Relaxed surfaces of IrV3O9 (C2/c)

Miller indices refer to the conventional cell with roughly a = 14.4 Å, b = 7.1 Å, c = 10.3 Å, beta = 126.2°. A slab's termination, or an adsorbate's site, needn't be the most stable one. Unless it was free, the lattice is the bulk crystal's, which may come from another functional.

A (100) slab (4 Ir, 36 O and 12 V atoms), relaxed in r2SCAN+U with the first 22 atoms held:
52
Lattice="6.9841 0 0 0 10.05 0 0 0 25.9413" pbc="T T F"
O 5.777 0.469 9.705
O 1.207 5.494 9.705
O 0.757 2.382 10.034
O 6.227 7.407 10.034
V 2.792 4.947 10.261
V 4.192 9.972 10.261
O 3.219 1.208 10.712
O 3.765 6.233 10.712
O 2.616 3.842 11.509
O 4.368 8.867 11.509
Ir 1.746 2.067 11.714
Ir 5.238 7.092 11.714
O 0.876 0.291 11.92
O 6.108 5.316 11.92
O 0.273 2.925 12.717
O 6.711 7.95 12.717
V 6.284 4.211 13.168
V 0.7 9.236 13.168
O 2.735 1.751 13.395
O 4.249 6.776 13.395
O 4.7 3.664 13.724
O 2.285 8.689 13.724
O 4.655 4.569 6.114
O 2.586 9.493 6.232
Ir 2.422 1.244 6.812
O 3.554 2.533 6.861
O 3.471 7.153 7.121
V 4.835 4.036 7.578
V 2.558 8.35 7.58
O 1 0.626 7.927
O 6.036 2.681 7.851
O 0.912 7.626 7.888
O 5.943 5.387 8.187
V 6.87 1.557 8.87
O 3.55 4.25 8.852
V 0.05 6.496 8.895
O 3.364 9.067 9.013
O 6.863 0.088 14.42
V 3.546 2.656 14.535
O 0.068 4.902 14.574
V 3.375 7.598 14.557
O 2.441 3.74 15.257
O 4.481 8.523 15.512
O 4.407 1.541 15.557
O 2.544 6.467 15.578
V 1.353 5.115 15.849
V 6.055 0.814 15.85
O 6.968 2.008 16.313
O 0.043 6.619 16.559
Ir 5.913 7.919 16.62
O 6.065 9.725 17.199
O 1.165 4.601 17.319

A (100) slab with H2O added as an adsorbate (2 H, 4 Ir, 37 O and 12 V atoms), relaxed in r2SCAN+U with the first 15 atoms held:
55
Lattice="6.9841 0 0 0 10.05 0 0 0 25.9413" pbc="T T F"
O 4.655 4.569 6.118
O 2.586 9.493 6.236
Ir 2.422 1.244 6.816
O 3.554 2.533 6.865
O 3.471 7.153 7.125
V 4.835 4.036 7.582
V 2.558 8.35 7.585
O 1 0.626 7.931
O 6.036 2.681 7.855
O 0.912 7.626 7.892
O 5.943 5.387 8.192
V 6.87 1.557 8.875
O 3.55 4.25 8.857
V 0.05 6.496 8.899
O 3.364 9.067 9.018
O 5.735 0.484 9.644
O 1.258 5.585 9.738
O 0.769 2.363 10.038
O 6.232 7.342 10.1
V 2.855 4.993 10.258
V 4.167 9.958 10.268
O 3.232 1.209 10.728
O 3.801 6.275 10.766
O 2.65 3.851 11.467
O 4.409 8.937 11.578
Ir 1.777 2.087 11.708
Ir 5.239 7.144 11.798
O 0.966 0.282 11.947
O 6.084 5.374 12.113
O 0.366 2.992 12.716
O 6.699 8.026 12.794
V 6.39 4.224 13.299
V 0.615 9.352 13.266
O 2.738 1.804 13.387
O 4.194 6.987 13.461
O 4.841 3.505 13.806
O 2.115 8.776 14.07
O 6.676 0.284 14.362
V 3.551 2.648 14.571
O 0.15 4.918 14.702
V 3.361 7.721 14.707
O 2.51 3.815 15.267
O 4.245 1.473 15.646
O 4.516 8.597 15.647
O 2.649 6.498 15.728
V 5.943 0.895 15.885
V 1.455 5.164 15.952
O 6.767 2.174 16.297
O 0.113 6.648 16.63
Ir 6 7.968 16.69
O 6.183 9.793 17.203
O 1.305 4.608 17.419
H 1.799 2.562 17.971
O 2.175 1.683 18.091
H 1.413 1.142 18.32

A (100) slab with H2O added as an adsorbate (2 H, 4 Ir, 37 O and 12 V atoms), relaxed in r2SCAN+U with the first 15 atoms held:
55
Lattice="6.9841 0 0 0 10.05 0 0 0 25.9413" pbc="T T F"
O 4.655 4.569 6.118
O 2.586 9.493 6.236
Ir 2.422 1.244 6.816
O 3.554 2.533 6.865
O 3.471 7.153 7.125
V 4.835 4.036 7.582
V 2.558 8.35 7.585
O 1 0.626 7.931
O 6.036 2.681 7.855
O 0.912 7.626 7.892
O 5.943 5.387 8.192
V 6.87 1.557 8.875
O 3.55 4.25 8.857
V 0.05 6.496 8.899
O 3.364 9.067 9.018
O 5.692 0.518 9.628
O 1.251 5.592 9.756
O 6.207 7.376 10.049
O 0.741 2.318 10.088
V 2.848 4.987 10.259
V 4.146 9.959 10.285
O 3.167 1.155 10.813
O 3.785 6.276 10.77
O 2.632 3.828 11.449
O 4.46 8.923 11.565
Ir 1.733 2.097 11.783
Ir 5.27 7.121 11.759
O 6.114 5.347 12.015
O 0.792 0.405 12.194
O 6.801 7.921 12.701
O 0.303 2.998 12.764
V 6.353 4.274 13.288
V 0.7 9.205 13.298
O 2.739 1.908 13.456
O 4.32 6.917 13.462
O 2.303 8.72 13.801
O 4.772 3.709 13.875
O 0.204 5 14.621
V 3.532 2.762 14.655
V 3.423 7.633 14.673
O 6.798 9.804 14.764
O 2.454 3.837 15.421
O 4.485 8.602 15.549
O 0.827 7.242 15.591
O 4.365 1.618 15.662
V 1.479 5.427 15.842
O 3.09 6.312 15.816
V 5.94 0.803 16.108
Ir 6.361 8.288 16.092
O 6.947 1.931 16.564
H 4.945 6.406 17.102
O 0.928 5.149 17.31
O 5.778 6.808 17.403
O 5.756 9.734 17.392
H 6.467 6.1 17.474

A (100) slab (4 Ir, 36 O and 12 V atoms), relaxed in r2SCAN+U with the first 15 atoms held:
52
Lattice="6.9841 0 0 0 10.05 0 0 0 25.9413" pbc="T T F"
O 4.655 4.569 6.118
O 2.586 9.493 6.236
Ir 2.422 1.244 6.816
O 3.554 2.533 6.865
O 3.471 7.153 7.125
V 4.835 4.036 7.582
V 2.558 8.35 7.585
O 1 0.626 7.931
O 6.036 2.681 7.855
O 0.912 7.626 7.892
O 5.943 5.387 8.192
V 6.87 1.557 8.875
O 3.55 4.25 8.857
V 0.05 6.496 8.899
O 3.364 9.067 9.018
O 5.695 0.512 9.629
O 1.253 5.59 9.753
O 0.727 2.315 10.1
O 6.217 7.381 10.054
V 2.852 4.991 10.255
V 4.141 9.967 10.279
O 3.162 1.168 10.783
O 3.796 6.282 10.752
O 2.649 3.829 11.442
O 4.42 8.937 11.574
Ir 1.746 2.099 11.786
Ir 5.256 7.143 11.754
O 6.114 5.373 12.007
O 0.882 0.384 12.23
O 6.731 7.989 12.74
O 0.376 3.06 12.802
V 6.388 4.325 13.295
O 2.761 1.868 13.448
O 4.281 6.968 13.443
V 0.57 9.272 13.402
O 4.813 3.665 13.802
O 2.156 8.733 14.038
O 6.406 0.155 14.523
V 3.497 2.852 14.582
O 0.114 5.135 14.639
V 3.473 7.754 14.676
O 2.406 3.99 15.193
O 4.574 8.723 15.529
O 4.186 1.844 15.811
O 2.859 6.535 15.762
V 5.887 1.227 15.919
V 1.439 5.414 15.891
Ir 6.508 8.597 15.885
O 6.886 2.433 16.143
O 0.439 7.146 16.149
O 6.072 0.055 17.154
O 1.167 4.929 17.351

A (100) slab with NH3 added as an adsorbate (3 H, 4 Ir, 1 N, 36 O and 12 V atoms), relaxed in r2SCAN+U with the first 15 atoms held:
56
Lattice="6.9841 0 0 0 10.05 0 0 0 25.9413" pbc="T T F"
O 4.655 4.569 6.118
O 2.586 9.493 6.236
Ir 2.422 1.244 6.816
O 3.554 2.533 6.865
O 3.471 7.153 7.125
V 4.835 4.036 7.582
V 2.558 8.35 7.585
O 1 0.626 7.931
O 6.036 2.681 7.855
O 0.912 7.626 7.892
O 5.943 5.387 8.192
V 6.87 1.557 8.875
O 3.55 4.25 8.857
V 0.05 6.496 8.899
O 3.364 9.067 9.018
O 5.731 0.489 9.647
O 1.261 5.589 9.74
O 0.772 2.348 10.045
O 6.235 7.35 10.095
V 2.856 4.992 10.257
V 4.161 9.961 10.27
O 3.225 1.203 10.75
O 3.815 6.266 10.757
O 2.645 3.848 11.465
O 4.392 8.934 11.576
Ir 1.77 2.091 11.726
Ir 5.24 7.151 11.794
O 0.943 0.307 12.022
O 6.115 5.399 12.117
O 0.343 2.984 12.704
O 6.645 8.061 12.82
V 6.396 4.234 13.296
V 0.578 9.36 13.32
O 2.723 1.838 13.42
O 4.197 6.984 13.448
O 4.831 3.552 13.803
O 2.061 8.679 14.067
O 6.716 0.25 14.517
V 3.544 2.709 14.587
O 0.189 4.864 14.699
V 3.375 7.728 14.699
O 2.527 3.867 15.309
O 4.396 8.772 15.576
O 4.232 1.577 15.707
O 2.8 6.505 15.838
V 5.896 0.895 16.005
V 1.467 5.26 15.954
O 0.283 6.852 16.194
O 6.754 2.121 16.504
Ir 5.948 7.949 16.564
O 5.928 9.813 17.316
O 1.239 4.79 17.437
H 3.628 7.367 17.519
N 4.436 7.821 17.953
H 4.192 8.765 18.252
H 4.732 7.279 18.757

A (100) slab (4 Ir, 36 O and 12 V atoms), relaxed in r2SCAN+U with the first 15 atoms held:
52
Lattice="6.9841 0 0 0 10.05 0 0 0 25.9413" pbc="T T F"
O 4.655 4.569 6.118
O 2.586 9.493 6.236
Ir 2.422 1.244 6.816
O 3.554 2.533 6.865
O 3.471 7.153 7.125
V 4.835 4.036 7.582
V 2.558 8.35 7.585
O 1 0.626 7.931
O 6.036 2.681 7.855
O 0.912 7.626 7.892
O 5.943 5.387 8.192
V 6.87 1.557 8.875
O 3.55 4.25 8.857
V 0.05 6.496 8.899
O 3.364 9.067 9.018
O 5.734 0.485 9.644
O 1.255 5.582 9.739
O 0.77 2.359 10.04
O 6.231 7.345 10.097
V 2.853 4.992 10.257
V 4.165 9.959 10.267
O 3.231 1.209 10.731
O 3.796 6.277 10.76
O 2.653 3.85 11.468
O 4.403 8.939 11.578
Ir 1.778 2.088 11.712
Ir 5.233 7.146 11.792
O 0.959 0.288 11.953
O 6.083 5.377 12.102
O 0.369 2.996 12.716
O 6.687 8.029 12.79
V 6.393 4.232 13.292
V 0.597 9.357 13.267
O 2.739 1.806 13.397
O 4.18 6.987 13.45
O 4.841 3.514 13.795
O 2.097 8.772 14.067
O 6.656 0.286 14.364
V 3.553 2.67 14.571
O 0.143 4.925 14.696
V 3.352 7.728 14.696
O 2.511 3.834 15.26
O 4.504 8.64 15.609
O 4.247 1.529 15.69
O 2.653 6.518 15.733
V 5.938 0.893 15.899
V 1.45 5.185 15.95
O 6.813 2.131 16.322
O 0.096 6.666 16.606
Ir 5.969 7.972 16.661
O 6.124 9.784 17.217
O 1.296 4.649 17.414
